Relaxed structures: Cmcm Nb2B3(010) on Fm-3m Cu(100)

5 cells of Nb2B3(010) on 8 of Cu(100), with [201] along [001]; the film is strained by +2.2% and −3.3% in the plane and +0.4% along its normal. The learned potential PET-MAD placed the film on the substrate, for up to three pairs of terminations. DFT then relaxed up to 6 Å on each side of the interface, with the rest of the substrate held and the rest of the film rigid, and the same atoms of each slab alone.

The strained slab of Cmcm Nb2B3(010) alone (60 B and 40 Nb atoms), relaxed in r2SCAN+rVV10:
100
Lattice="5.0479 5.0479 0 -5.0479 5.0479 0 0 0 30.72" pbc="T T F"
Nb 0.945 2.264 6.544
Nb -2.083 3.274 6.544
Nb 1.955 5.293 6.544
Nb -1.074 6.303 6.544
Nb -0.064 9.331 6.544
B -1.074 1.255 7.257
B 2.965 3.274 7.257
B -0.064 4.284 7.258
B -3.093 5.293 7.257
B 0.946 7.312 7.257
B 0.441 0.75 8.166
B 1.45 3.779 8.166
B -1.579 4.788 8.166
B 2.46 6.808 8.166
B -0.569 7.817 8.166
Nb -0.569 2.769 9.108
Nb -3.598 3.779 9.108
Nb 3.469 4.788 9.108
Nb 0.441 5.798 9.108
Nb -2.588 6.807 9.108
B 0.441 0.75 10.015
B 1.45 3.779 10.015
B -1.579 4.788 10.015
B 2.46 6.808 10.015
B -0.569 7.817 10.015
B -1.074 1.255 10.921
B 2.965 3.274 10.921
B -0.064 4.284 10.921
B -3.093 5.293 10.921
B 0.945 7.312 10.921
Nb 0.946 2.265 11.821
Nb -2.083 3.274 11.821
Nb 1.955 5.293 11.821
Nb -1.074 6.303 11.821
Nb -0.064 9.332 11.821
B -1.075 1.254 12.727
B 2.964 3.273 12.727
B -0.065 4.283 12.727
B -3.094 5.293 12.727
B 0.945 7.312 12.727
B 0.44 0.749 13.702
B 1.449 3.778 13.702
B -1.579 4.787 13.702
B 2.459 6.806 13.702
B -0.57 7.816 13.702
Nb -0.57 2.768 14.432
Nb -3.598 3.777 14.432
Nb 3.469 4.787 14.432
Nb 0.44 5.796 14.432
Nb -2.589 6.806 14.432
Nb 0.44 0.749 16.288
Nb 1.449 3.777 16.288
Nb -1.579 4.787 16.288
Nb 2.459 6.806 16.288
Nb -0.57 7.816 16.288
B -0.569 2.768 17.021
B -3.598 3.777 17.021
B 3.469 4.787 17.021
B 0.44 5.796 17.021
B -2.588 6.806 17.021
B 0.945 2.264 17.995
B -2.084 3.274 17.995
B 1.955 5.293 17.995
B -1.074 6.303 17.995
B -0.064 9.331 17.995
Nb -1.073 1.255 18.899
Nb 2.965 3.274 18.899
Nb -0.064 4.284 18.899
Nb -3.092 5.293 18.899
Nb 0.946 7.312 18.899
B 0.944 2.263 19.783
B -2.085 3.273 19.783
B 1.954 5.292 19.783
B -1.075 6.301 19.783
B -0.065 9.33 19.783
B -0.572 2.768 20.682
B -3.6 3.777 20.682
B 3.467 4.787 20.682
B 0.438 5.796 20.682
B -2.591 6.806 20.682
Nb 0.438 0.75 21.566
Nb 1.448 3.778 21.566
Nb -1.581 4.788 21.566
Nb 2.457 6.807 21.566
Nb -0.571 7.817 21.566
B -0.572 2.767 22.478
B -3.6 3.776 22.478
B 3.467 4.786 22.478
B 0.438 5.795 22.478
B -2.591 6.805 22.478
B 0.943 2.26 23.436
B -2.086 3.269 23.436
B 1.952 5.288 23.436
B -1.076 6.298 23.436
B -0.067 9.326 23.436
Nb -1.076 1.252 24.136
Nb 2.963 3.271 24.136
Nb -0.066 4.28 24.136
Nb -3.095 5.29 24.136
Nb 0.943 7.309 24.136
